Relaxed point defects in Pt11Ge6 (P-4m2)

Each is one defect in a periodic cell, named by the atoms that it adds and removes. Nearby atoms may have rearranged, and its site needn't be the most stable one. Unless it was free, the lattice is the bulk crystal's, which may come from another functional.

One Pt vacancy (Ge30Pt54), relaxed in r2SCAN:
84
Lattice="7.9483 -3.9741 0 3.9741 7.9483 0 0 0 18.5492" pbc="T T T"
Pt 6.088 -1.933 0.045
Pt 5.989 5.98 0.007
Pt 5.835 2.011 0.069
Pt 1.992 0.623 0.996
Ge 3.95 5.908 1.346
Ge 7.9 1.951 1.375
Ge 8.017 5.92 1.363
Ge 8.09 -1.924 1.485
Ge 3.809 2.104 1.485
Pt 3.98 -0.009 2.929
Pt 9.893 1.946 2.935
Pt 7.958 3.954 2.915
Pt 6.009 5.974 2.929
Pt 6.02 -2.041 2.954
Pt 7.926 -0.001 2.967
Pt 5.901 2.019 2.952
Pt 3.947 4.02 2.986
Pt 4.01 7.875 2.954
Ge 1.965 3.84 4.445
Ge 5.925 -0.005 4.501
Ge 2.007 0.075 4.481
Ge 9.946 3.934 4.502
Ge 5.989 3.999 4.506
Pt 5.956 -1.994 6.043
Pt 9.935 1.941 6.014
Pt 5.968 1.987 6.047
Pt 5.962 5.98 6.033
Pt 3.97 0.008 6.101
Pt 7.942 -0.013 6.063
Pt 1.987 1.981 6.106
Pt 3.974 3.965 6.058
Pt 7.96 3.966 6.089
Pt 3.974 7.947 6.081
Ge 7.959 1.972 7.647
Ge 3.96 5.957 7.632
Ge 3.976 -1.983 7.65
Ge 7.921 -1.98 7.672
Ge 4.007 2 7.677
Pt 7.947 -3.973 9.236
Pt 9.936 1.999 9.239
Pt 3.977 3.99 9.24
Pt 7.951 3.981 9.237
Pt 5.958 5.972 9.214
Pt 5.956 -1.98 9.252
Pt 3.975 0.006 9.251
Pt 7.951 0.006 9.251
Pt 1.99 1.996 9.25
Pt 5.972 2.001 9.256
Ge 1.985 -0.015 10.83
Ge 5.962 0.011 10.833
Ge 9.94 0.039 10.836
Ge 5.964 4.016 10.832
Ge 9.939 3.977 10.836
Pt 7.95 -3.956 12.416
Pt 5.952 -1.969 12.434
Pt 3.977 0.013 12.42
Pt 7.949 0.026 12.42
Pt 1.989 2.005 12.401
Pt 5.972 2.01 12.416
Pt 3.978 4.004 12.418
Pt 7.949 4.001 12.417
Pt 9.935 2.008 12.465
Pt 5.97 5.984 12.469
Ge 3.98 -1.978 14.046
Ge 7.917 -1.972 13.989
Ge 4.01 2.009 13.98
Ge 7.929 2.043 14.025
Ge 3.995 6.006 14.027
Pt 1.991 2.035 15.51
Pt 7.958 -3.93 15.627
Pt 5.959 -1.966 15.639
Pt 3.981 0.043 15.599
Pt 7.927 0.031 15.562
Pt 5.961 2.031 15.628
Pt 9.936 2.034 15.578
Pt 3.983 4.013 15.569
Pt 7.95 4.009 15.672
Pt 5.969 6.02 15.65
Ge 9.921 -0.023 17.079
Ge 5.961 0.044 17.174
Ge 2.013 0.178 17.161
Ge 5.913 3.994 17.191
Ge 9.976 3.987 17.219
Pt 9.89 1.927 18.523
